Relaxed structures from a DFT study of interstitial H near the interface of SiO2 on Si(001) (model 2)

They can include metastable forms and reference structures, such as a clean host or a free molecule. Learned potentials proposed many of the starting structures, and made any amorphous part.

A periodic cell (H7O84Si167, charge -1), relaxed in r2SCAN:
258
Lattice="12.1738 0 0 0 12.1738 0 0.0833 -0.0539 29.9199" pbc="T T T"
Si 9.194 6.996 0.066
H 0.113 8.26 0.134
O 8.03 8.082 0.387
Si 7.019 10.553 0.574
Si 4.127 5.259 0.698
Si 0.91 0.402 0.827
O 8.719 5.612 0.784
H 3.538 1.221 1.095
Si 10.04 3.038 1.081
O 3.924 6.801 1.134
Si 11.242 7.788 1.068
Si 4.934 1.716 1.233
Si 0.018 4.11 1.23
O 2.022 11.419 1.156
Si 10.875 11.646 1.259
O 2.965 9.099 1.9
Si 7.401 8.469 1.953
Si 8.722 4.691 2.147
Si 6.146 12.136 2.195
Si 1.12 2.338 2.3
Si 4.743 3.733 2.368
H 7.611 7.011 2.409
Si 9.894 1.171 2.473
Si 12.064 6.09 2.468
Si 3.561 7.675 2.472
Si 10.959 9.657 2.479
Si 2.494 10.563 2.47
Si 6.738 4.338 3.5
Si 7.9 0.66 3.62
Si 5.566 8.094 3.589
Si 8.984 9.175 3.625
Si 4.333 11.502 3.628
Si 2.946 3.015 3.681
Si 1.794 6.69 3.721
Si 10.249 5.496 3.792
Si 0.607 10.229 3.832
Si 11.623 1.822 3.871
Si 7.291 2.509 4.948
Si 6.083 6.165 4.899
Si 3.659 1.174 4.976
Si 8.474 10.999 5.006
Si 10.945 3.681 5.132
Si 2.38 4.848 5.058
Si 9.627 7.37 5.052
Si 4.868 9.749 5.081
Si 0.025 12.117 5.131
Si 1.197 8.442 5.183
Si 5.478 1.853 6.335
Si 4.276 5.488 6.321
Si 1.872 0.574 6.42
Si 9.089 3.047 6.406
Si 7.833 6.71 6.396
Si 11.479 7.89 6.446
Si 3.052 9.119 6.449
Si 6.682 10.383 6.409
Si 10.307 11.549 6.402
Si 0.591 4.28 6.475
Si 6.084 0.036 7.737
Si 4.862 3.667 7.721
Si 9.718 1.209 7.754
Si 1.225 2.411 7.768
Si 8.479 4.882 7.757
Si 12.127 6.094 7.823
Si 3.655 7.28 7.756
Si 7.259 8.541 7.762
Si 10.915 9.74 7.784
Si 2.443 10.944 7.803
Si 7.905 0.601 9.114
Si 11.561 1.789 9.118
Si 3.046 3.043 9.116
Si 6.672 4.256 9.126
Si 1.814 6.717 9.131
Si 5.448 7.926 9.132
Si 9.086 9.127 9.124
Si 0.586 10.348 9.132
Si 4.277 11.589 9.121
Si 10.298 5.464 9.152
Si 3.648 1.212 10.497
Si 7.273 2.401 10.472
Si 10.925 3.607 10.468
Si 2.425 4.877 10.464
Si 6.082 6.107 10.475
Si 9.707 7.322 10.488
Si 1.204 8.542 10.509
Si 4.854 9.768 10.489
Si 8.507 10.955 10.489
Si 12.165 12.148 10.522
Si 9.101 2.967 11.821
Si 0.584 4.253 11.794
Si 4.259 5.487 11.819
Si 6.679 10.374 11.843
Si 1.84 0.57 11.877
Si 5.468 1.799 11.871
Si 7.894 6.734 11.852
Si 11.525 7.941 11.855
Si 3.027 9.192 11.864
Si 10.338 11.51 11.878
Si 1.233 2.443 13.143
Si 8.484 4.831 13.097
Si 12.105 6.074 13.133
Si 3.671 7.341 13.14
Si 9.691 1.139 13.219
Si 4.889 3.663 13.181
Si 7.335 8.604 13.219
Si 10.961 9.723 13.324
Si 2.413 10.946 13.349
Si 6.019 12.131 13.266
Si 1.785 6.741 14.38
Si 11.583 1.793 14.452
Si 3.067 3.039 14.503
Si 6.727 4.269 14.534
Si 10.254 5.43 14.47
Si 5.503 7.958 14.511
Si 7.852 0.52 14.607
Si 9.119 9.164 14.707
Si 4.252 11.501 14.749
Si 0.583 10.344 14.766
Si 2.525 4.982 15.691
Si 10.955 3.598 15.775
Si 6.336 6.203 15.819
Si 7.385 2.447 15.861
Si 9.385 7.113 15.878
Si 12.135 0.139 16.017
Si 3.655 1.281 15.961
Si 1.143 8.349 15.978
Si 4.845 9.568 16.114
Si 8.473 10.98 16.161
O 7.85 6.656 16.445
Si 0.592 4.481 16.947
Si 4.203 6.029 17.033
Si 11.471 7.286 17.135
Si 5.55 1.984 17.203
Si 9.345 2.594 17.186
Si 10.091 0.265 17.255
Si 1.783 0.902 17.339
Si 3.198 8.224 17.29
Si 6.733 9.949 17.546
O 12.106 5.849 17.606
O 5.282 3.32 18.094
H 2.149 11.95 18.236
O 6.024 0.844 18.254
Si 1.433 2.986 18.499
O 11.322 8.078 18.541
O 9.147 3.362 18.649
Si 4.234 4.395 18.701
O 3.003 8.542 18.897
O 2.854 3.602 19.043
Si 6.016 11.602 19.02
O 9.884 10.154 19.197
O 8.818 7.834 19.431
Si 7.263 8.378 19.351
Si 10.48 11.644 19.413
O 6.24 7.104 19.495
Si 10.226 8.632 19.566
O 4.523 11.38 19.624
O 0.431 2.882 19.772
O 12.052 11.655 19.865
O 4.841 4.928 20.104
Si 8.895 3.203 20.244
O 7.064 11.685 20.261
O 7.888 1.969 20.497
Si 2.936 8.339 20.504
H 7.037 9.188 20.57
O 9.646 0.069 20.672
Si 5.36 6.353 20.654
O 2.318 0.029 20.805
O 8.205 4.494 20.942
O 1.433 7.928 20.934
Si 8.112 0.462 21.033
O 10.296 2.904 20.992
O 4.06 7.268 20.997
O 10.953 8.637 20.999
Si 3.652 11.28 20.978
Si 11.884 2.732 21.201
O 3.248 9.742 21.224
Si 0.743 12.084 21.181
Si 12.196 7.895 21.728
O 0.142 1.285 21.776
O 11.747 6.348 21.793
O 6.29 5.982 21.936
O 4.555 11.74 22.226
O 0.175 3.831 22.272
Si 7.323 4.771 22.288
O 0.661 10.949 22.301
H 7.919 0.347 22.48
O 6.581 3.395 22.745
Si 12.043 5.26 22.939
O 0.121 8.605 23.19
O 8.264 5.201 23.535
Si 12.228 10.183 23.573
O 1.171 5.772 23.723
Si 4.599 0.005 23.778
O 4.958 1.573 23.773
O 10.716 10.725 23.784
O 10.829 5.253 23.982
Si 6.118 2.631 24.104
O 3.142 11.899 24.422
Si 9.432 4.745 24.567
O 5.717 11.386 24.614
O 9.551 3.131 24.682
O 7.333 1.832 24.833
O 8.209 10.625 24.752
O 6.327 8.87 24.942
O 0.97 10.476 24.88
O 3.255 5.212 25.032
O 5.621 6.349 24.96
Si 9.728 11.072 25.022
O 5.513 3.744 25.092
O 9.672 0.514 25.222
Si 1.671 5.405 25.204
Si 6.733 10.381 25.349
Si 8.843 1.89 25.439
Si 4.764 5.095 25.519
Si 2.392 10.964 25.502
O 0.99 3.983 25.626
Si 6.068 7.597 25.887
O 3.318 9.694 25.884
O 9.188 5.406 26.015
O 1.3 6.633 26.195
O 10.309 10.154 26.214
O 2.946 2.473 26.553
O 7.413 7.236 26.704
O 0.479 1.568 26.823
Si 1.409 2.918 26.785
O 4.882 7.91 26.939
O 2.157 11.752 26.889
O 8.799 2.214 27.016
O 6.687 10.524 26.973
O 4.764 5.159 27.132
H 3.651 2.635 27.191
Si 8.321 6.01 27.239
Si 3.753 9 27.295
O 12.045 8.519 27.49
Si 1.107 7.439 27.595
Si 11.133 9.878 27.57
Si 0.909 0.235 27.676
O 7.338 4.83 27.786
O 11.998 11.227 27.821
O 2.451 8.289 27.939
O 5.458 2.92 28.102
O 1.191 3.696 28.166
Si 5.803 4.513 28.179
O 5.571 0.287 28.272
O 4.433 10.073 28.305
O 9.31 6.571 28.387
Si 5.878 10.849 28.383
O 9.246 0.12 28.497
Si 8.896 1.701 28.538
O 0.91 6.281 28.726
O 10.023 9.78 28.758
Si 5.898 1.669 29.061
O 1.27 0.734 29.175
O 7.489 1.862 29.309
Si 1.321 4.803 29.319
O 9.928 2.612 29.387
O 5.507 5.136 29.629
Si 9.344 11.054 29.595
O 2.89 4.78 29.771

A periodic cell (H7O84Si167, charge -1), relaxed in r2SCAN:
258
Lattice="12.1738 0 0 0 12.1738 0 0.0833 -0.0539 29.9199" pbc="T T T"
H 12.098 8.157 0.044
Si 9.043 6.924 0.224
Si 7.038 10.799 0.516
O 7.845 7.946 0.641
Si 4.086 5.287 0.695
Si 0.966 0.426 0.822
O 8.555 5.583 0.981
O 3.868 6.864 1.014
Si 9.95 2.999 1.122
Si 11.148 7.74 1.092
O 2.059 11.429 1.139
Si 12.129 4.061 1.195
H 3.825 1.409 1.35
Si 5.322 1.975 1.295
H 6.877 2.592 1.323
Si 10.934 11.646 1.27
Si 7.316 8.875 1.909
O 2.984 9.118 1.899
Si 6.192 0.059 2.238
Si 1.139 2.345 2.282
Si 8.676 4.586 2.278
Si 4.702 3.882 2.45
Si 12.044 6.045 2.449
Si 3.546 7.664 2.401
Si 9.918 1.135 2.501
Si 10.999 9.65 2.464
Si 2.522 10.587 2.46
Si 5.593 8.022 3.5
Si 6.708 4.331 3.588
Si 9.03 9.2 3.614
Si 4.361 11.527 3.589
Si 7.947 0.642 3.664
Si 2.937 3.03 3.672
Si 1.794 6.674 3.682
Si 10.265 5.464 3.823
Si 0.639 10.232 3.825
Si 11.654 1.821 3.865
Si 6.132 6.171 4.934
Si 3.677 1.185 4.953
Si 7.303 2.488 4.981
Si 2.385 4.85 5.049
Si 9.64 7.361 5.043
Si 4.938 9.744 4.997
Si 8.508 10.991 5.041
Si 0.048 12.117 5.126
Si 10.975 3.663 5.156
Si 1.226 8.432 5.154
Si 5.482 1.842 6.34
Si 4.28 5.504 6.314
Si 1.901 0.575 6.405
Si 9.108 3.044 6.419
Si 7.864 6.733 6.425
Si 11.504 7.902 6.427
Si 3.109 9.103 6.392
Si 6.702 10.366 6.406
Si 10.347 11.544 6.417
Si 0.614 4.287 6.489
Si 6.092 0.024 7.733
Si 4.879 3.674 7.709
Si 9.737 1.206 7.761
Si 1.251 2.408 7.764
Si 8.501 4.885 7.764
Si 12.136 6.103 7.82
Si 3.672 7.287 7.753
Si 7.28 8.552 7.786
Si 10.947 9.735 7.79
Si 2.483 10.929 7.764
Si 7.918 0.595 9.109
Si 11.585 1.789 9.115
Si 3.067 3.047 9.111
Si 6.685 4.26 9.121
Si 1.826 6.728 9.125
Si 5.461 7.927 9.138
Si 9.112 9.137 9.134
Si 0.628 10.342 9.117
Si 4.29 11.579 9.117
Si 10.315 5.473 9.158
Si 3.665 1.212 10.49
Si 7.285 2.4 10.464
Si 10.943 3.608 10.464
Si 2.437 4.882 10.455
Si 6.096 6.106 10.477
Si 9.722 7.327 10.495
Si 1.223 8.545 10.514
Si 4.867 9.767 10.494
Si 8.526 10.961 10.496
Si 12.195 12.144 10.51
Si 9.115 2.969 11.813
Si 0.599 4.257 11.79
Si 4.269 5.489 11.816
Si 6.694 10.377 11.844
Si 1.857 0.575 11.876
Si 5.481 1.799 11.866
Si 7.907 6.737 11.854
Si 11.541 7.949 11.858
Si 3.042 9.194 11.872
Si 10.364 11.515 11.874
Si 1.244 2.447 13.143
Si 8.498 4.831 13.094
Si 12.12 6.078 13.132
Si 3.684 7.339 13.143
Si 9.709 1.145 13.213
Si 4.896 3.664 13.176
Si 7.348 8.608 13.221
Si 10.975 9.73 13.327
Si 6.029 12.134 13.264
Si 2.426 10.953 13.353
Si 1.798 6.742 14.382
Si 11.593 1.802 14.457
Si 3.076 3.043 14.503
Si 6.736 4.272 14.527
Si 10.268 5.433 14.468
Si 5.515 7.962 14.511
Si 7.866 0.521 14.597
Si 9.131 9.171 14.708
Si 0.594 10.354 14.771
Si 4.262 11.508 14.754
Si 2.532 4.983 15.697
Si 7.389 2.445 15.848
Si 10.963 3.607 15.784
Si 6.35 6.206 15.816
Si 9.398 7.117 15.874
Si 12.137 0.149 16.025
Si 3.655 1.288 15.967
Si 1.156 8.354 15.974
Si 4.856 9.572 16.114
Si 8.48 10.988 16.161
O 7.864 6.657 16.442
Si 0.599 4.489 16.962
Si 4.217 6.033 17.029
Si 11.483 7.296 17.13
Si 5.558 1.987 17.197
Si 9.336 2.609 17.183
Si 10.088 0.28 17.26
Si 3.21 8.227 17.288
Si 1.781 0.915 17.351
Si 6.742 9.953 17.547
O 12.117 5.862 17.612
O 5.312 3.329 18.087
O 6.018 0.842 18.248
H 2.148 11.957 18.239
Si 1.446 3.002 18.522
O 11.334 8.105 18.526
O 9.103 3.39 18.635
Si 4.26 4.4 18.695
O 3.012 8.541 18.895
O 2.884 3.602 19.033
Si 6.005 11.602 19.017
O 9.873 10.162 19.199
O 8.836 7.832 19.425
Si 7.282 8.381 19.351
Si 10.458 11.655 19.42
O 6.258 7.11 19.498
Si 10.238 8.642 19.559
O 4.505 11.373 19.605
O 0.48 2.933 19.825
O 12.03 11.67 19.872
O 4.862 4.932 20.099
Si 8.878 3.209 20.233
O 7.032 11.695 20.273
O 7.86 1.982 20.483
Si 2.943 8.335 20.501
H 7.065 9.194 20.57
O 9.614 0.069 20.676
Si 5.375 6.357 20.654
O 2.303 0.026 20.794
O 10.29 2.856 20.928
O 1.444 7.903 20.925
Si 8.083 0.478 21.033
O 8.238 4.501 20.976
O 4.075 7.273 20.995
O 10.975 8.65 20.988
Si 3.638 11.282 20.964
Si 11.867 2.735 21.213
O 3.239 9.743 21.222
Si 0.731 12.088 21.185
Si 12.205 7.889 21.718
O 0.139 1.291 21.785
O 11.725 6.35 21.787
O 6.299 5.986 21.938
O 4.545 11.761 22.201
O 12.23 3.825 22.329
Si 7.344 4.791 22.314
O 0.649 10.953 22.303
H 7.892 0.378 22.482
O 6.626 3.405 22.776
Si 11.995 5.282 22.959
O 0.147 8.594 23.181
O 8.255 5.27 23.568
Si 12.23 10.169 23.571
O 1.162 5.755 23.698
Si 4.609 0.003 23.759
O 5.004 1.562 23.775
O 10.702 10.667 23.779
O 10.812 5.365 24.042
Si 6.148 2.632 24.126
O 3.157 11.885 24.41
O 9.565 3.18 24.59
Si 9.422 4.798 24.598
O 5.724 11.358 24.568
O 8.206 10.644 24.839
O 7.367 1.859 24.88
O 5.601 6.343 24.948
O 0.975 10.474 24.875
O 3.237 5.188 24.988
O 6.347 8.869 25.018
Si 9.74 11.083 25.017
O 9.714 0.535 25.113
O 5.506 3.738 25.096
Si 1.654 5.37 25.176
Si 8.919 1.924 25.38
Si 6.713 10.398 25.389
Si 4.739 5.085 25.5
Si 2.402 10.96 25.497
O 0.963 3.95 25.595
Si 6.042 7.569 25.908
O 3.315 9.687 25.899
O 9.162 5.383 26.086
O 1.271 6.588 26.174
O 10.34 10.211 26.232
O 2.929 2.46 26.473
O 0.463 1.533 26.82
Si 1.396 2.885 26.751
O 7.358 7.178 26.757
O 9.042 2.263 26.945
O 4.831 7.862 26.93
O 2.18 11.763 26.874
O 6.578 10.626 27.002
H 3.63 2.547 27.132
O 4.706 5.159 27.111
Si 8.242 5.94 27.303
Si 3.708 8.946 27.301
O 11.995 8.461 27.464
Si 1.062 7.386 27.573
Si 11.149 9.858 27.576
Si 0.929 0.214 27.68
O 7.258 4.729 27.768
O 2.394 8.246 27.92
O 12.079 11.153 27.864
O 5.304 2.895 28.077
O 1.213 3.665 28.136
Si 5.707 4.468 28.165
O 5.159 0.253 28.329
Si 8.899 1.674 28.434
O 4.384 9.955 28.372
Si 5.719 10.893 28.394
O 9.482 0.16 28.466
O 9.125 6.506 28.543
O 0.867 6.233 28.706
O 7.364 1.5 28.798
O 10.027 9.775 28.763
Si 5.769 1.615 28.999
O 1.29 0.747 29.164
Si 1.288 4.759 29.306
O 9.639 2.677 29.457
O 5.446 5.121 29.607
Si 9.437 11.108 29.571
O 2.836 4.755 29.818

A periodic cell (H7O84Si167, charge -1), relaxed in r2SCAN:
258
Lattice="12.1738 0 0 0 12.1738 0 0.0833 -0.0539 29.9199" pbc="T T T"
H 12.115 8.149 0.062
Si 9.041 6.971 0.293
O 7.835 8.039 0.58
Si 7.009 10.73 0.573
Si 9.945 3.096 0.748
Si 4.113 5.26 0.693
Si 0.882 0.427 0.806
H 3.602 1.284 0.992
O 3.861 6.816 1.068
Si 11.145 7.78 1.11
Si 4.983 1.797 1.216
Si 12.083 4.13 1.168
O 2.004 11.455 1.164
Si 10.828 11.704 1.216
O 8.518 5.792 1.257
Si 7.292 8.833 1.942
O 2.96 9.119 1.894
Si 6.136 0.062 2.235
Si 9.829 1.3 2.34
Si 1.059 2.379 2.251
Si 4.752 3.777 2.398
Si 8.763 4.59 2.36
Si 3.513 7.666 2.421
Si 10.96 9.71 2.43
Si 12.001 6.073 2.473
Si 2.479 10.585 2.461
Si 5.563 7.999 3.517
Si 7.933 0.706 3.615
Si 2.913 3.026 3.64
Si 6.738 4.304 3.599
Si 9.021 9.2 3.614
Si 4.324 11.515 3.616
Si 1.755 6.687 3.694
Si 11.555 1.849 3.802
Si 0.592 10.251 3.82
Si 10.263 5.498 3.904
Si 6.091 6.143 4.932
Si 3.639 1.192 4.96
Si 7.279 2.485 5.01
Si 2.369 4.852 5.042
Si 4.918 9.73 5.013
Si 8.476 11.023 4.992
Si 9.636 7.4 5.079
Si 12.168 12.156 5.084
Si 10.959 3.664 5.169
Si 1.187 8.452 5.157
Si 4.253 5.5 6.324
Si 1.848 0.589 6.391
Si 5.452 1.842 6.351
Si 9.092 3.047 6.432
Si 7.838 6.733 6.414
Si 3.073 9.111 6.395
Si 6.69 10.384 6.392
Si 10.312 11.561 6.394
Si 0.604 4.276 6.489
Si 11.487 7.926 6.458
Si 6.067 0.026 7.738
Si 4.856 3.675 7.72
Si 9.717 1.208 7.765
Si 1.236 2.412 7.777
Si 8.482 4.892 7.766
Si 12.125 6.104 7.817
Si 3.644 7.293 7.753
Si 7.259 8.558 7.771
Si 10.924 9.765 7.794
Si 2.45 10.945 7.757
Si 7.897 0.598 9.111
Si 11.566 1.792 9.121
Si 3.05 3.048 9.124
Si 6.669 4.265 9.125
Si 1.806 6.731 9.132
Si 5.441 7.938 9.131
Si 9.09 9.143 9.129
Si 0.605 10.36 9.124
Si 4.262 11.585 9.115
Si 10.301 5.477 9.156
Si 12.181 -0.018 10.522
Si 3.652 1.215 10.499
Si 7.271 2.405 10.468
Si 10.927 3.614 10.466
Si 2.423 4.888 10.463
Si 6.08 6.116 10.474
Si 9.709 7.335 10.491
Si 1.203 8.554 10.512
Si 4.844 9.773 10.493
Si 8.506 10.964 10.497
Si 9.101 2.972 11.817
Si 0.584 4.262 11.795
Si 4.259 5.495 11.819
Si 6.674 10.382 11.845
Si 1.845 0.582 11.886
Si 5.47 1.803 11.873
Si 7.894 6.742 11.852
Si 11.525 7.954 11.861
Si 3.024 9.198 11.873
Si 10.347 11.519 11.877
Si 8.486 4.836 13.096
Si 12.108 6.083 13.136
Si 3.673 7.345 13.145
Si 9.698 1.149 13.219
Si 1.233 2.456 13.15
Si 4.888 3.67 13.181
Si 7.334 8.612 13.22
Si 10.964 9.736 13.33
Si 6.021 12.139 13.272
Si 2.416 10.957 13.357
Si 1.79 6.743 14.385
Si 11.584 1.806 14.463
Si 3.067 3.051 14.508
Si 6.729 4.274 14.535
Si 10.257 5.435 14.473
Si 5.505 7.965 14.514
Si 7.858 0.526 14.608
Si 9.12 9.174 14.708
Si 0.585 10.358 14.774
Si 4.254 11.511 14.758
Si 2.525 4.989 15.706
Si 10.956 3.609 15.792
Si 6.342 6.209 15.819
Si 7.387 2.45 15.864
Si 9.389 7.122 15.875
Si 12.136 0.153 16.03
Si 3.651 1.293 15.968
Si 1.153 8.358 15.975
Si 4.851 9.575 16.119
Si 8.476 10.989 16.165
O 7.855 6.663 16.445
Si 0.592 4.495 16.971
Si 4.213 6.036 17.038
Si 11.479 7.304 17.126
Si 5.55 1.989 17.204
Si 9.339 2.608 17.201
Si 10.089 0.274 17.267
Si 3.207 8.228 17.293
Si 1.781 0.924 17.355
O 12.106 5.87 17.617
Si 6.741 9.954 17.55
O 5.3 3.329 18.094
H 2.151 11.97 18.247
O 6.003 0.843 18.257
Si 1.445 3.009 18.531
O 11.336 8.129 18.513
O 9.128 3.382 18.661
Si 4.259 4.406 18.71
O 3.014 8.534 18.902
Si 6.012 11.601 19.025
O 2.877 3.618 19.051
O 9.871 10.163 19.233
O 8.841 7.826 19.413
Si 7.288 8.381 19.35
Si 10.47 11.654 19.427
O 6.264 7.111 19.507
Si 10.24 8.638 19.562
O 4.521 11.357 19.628
O 0.476 2.918 19.829
O 12.045 11.665 19.87
O 4.878 4.931 20.111
Si 8.898 3.214 20.261
O 7.055 11.702 20.267
O 7.876 1.99 20.511
Si 2.945 8.321 20.507
H 7.082 9.196 20.57
O 9.635 0.087 20.68
Si 5.39 6.357 20.668
O 2.319 0.018 20.808
O 1.448 7.878 20.926
Si 8.101 0.479 21.041
O 10.306 2.874 20.973
O 8.254 4.509 20.997
O 4.084 7.267 21.004
O 10.976 8.611 20.989
Si 3.648 11.264 20.982
Si 11.887 2.726 21.232
O 3.232 9.729 21.231
Si 0.744 12.076 21.186
Si 12.211 7.86 21.722
O 0.15 1.275 21.792
O 11.739 6.32 21.805
O 6.32 5.997 21.954
O 4.554 11.722 22.229
O 0.115 3.806 22.346
Si 7.355 4.793 22.333
O 0.659 10.93 22.293
H 7.907 0.358 22.486
O 6.6 3.417 22.764
Si 12.026 5.258 22.979
O 0.15 8.574 23.18
O 8.268 5.228 23.605
Si 0.069 10.15 23.564
O 1.184 5.76 23.719
Si 4.612 -0.006 23.778
O 4.993 1.557 23.764
O 10.723 10.665 23.778
Si 6.146 2.621 24.107
O 10.833 5.312 24.05
O 3.156 11.899 24.432
Si 9.443 4.788 24.645
O 5.724 11.361 24.61
O 9.573 3.171 24.716
O 7.377 1.816 24.798
O 8.219 10.629 24.778
O 0.991 10.448 24.865
O 3.298 5.208 24.972
O 5.682 6.314 25.033
O 6.357 8.846 24.965
Si 9.75 11.055 25.015
O 9.727 0.507 25.142
O 5.537 3.713 25.116
Si 1.715 5.389 25.187
Si 8.888 1.875 25.401
Si 6.741 10.367 25.358
Si 4.781 5.064 25.532
Si 2.404 10.949 25.498
O 1.036 3.97 25.617
Si 6.104 7.588 25.933
O 3.346 9.689 25.883
O 9.223 5.446 26.111
O 1.362 6.618 26.184
O 10.323 10.14 26.216
O 2.967 2.465 26.553
O 0.491 1.55 26.801
Si 1.424 2.9 26.784
O 7.446 7.27 26.779
O 2.144 11.722 26.887
O 8.849 2.13 26.985
O 4.902 7.907 26.968
O 6.665 10.512 26.982
O 4.698 5.105 27.145
H 3.644 2.541 27.234
Si 8.302 6.008 27.327
Si 3.767 8.999 27.3
O 12.073 8.491 27.457
Si 1.143 7.42 27.58
Si 11.149 9.838 27.566
Si 0.898 0.219 27.67
O 7.286 4.814 27.736
O 11.986 11.207 27.835
O 2.466 8.293 27.942
O 5.52 2.893 28.118
O 1.195 3.678 28.161
Si 5.773 4.495 28.177
O 5.601 0.301 28.301
O 4.426 10.083 28.319
O 9.096 12.035 28.294
Si 9.01 1.478 28.447
Si 5.862 10.863 28.38
O 9.144 6.491 28.624
O 0.953 6.27 28.712
O 10.053 9.67 28.769
Si 6.026 1.673 29.074
O 1.285 0.724 29.155
O 7.634 1.785 29.267
O 10.272 1.998 29.289
Si 1.316 4.784 29.32
Si 9.358 10.977 29.536
O 5.491 5.139 29.622
H 9.192 3.957 29.821
O 2.883 4.719 29.795
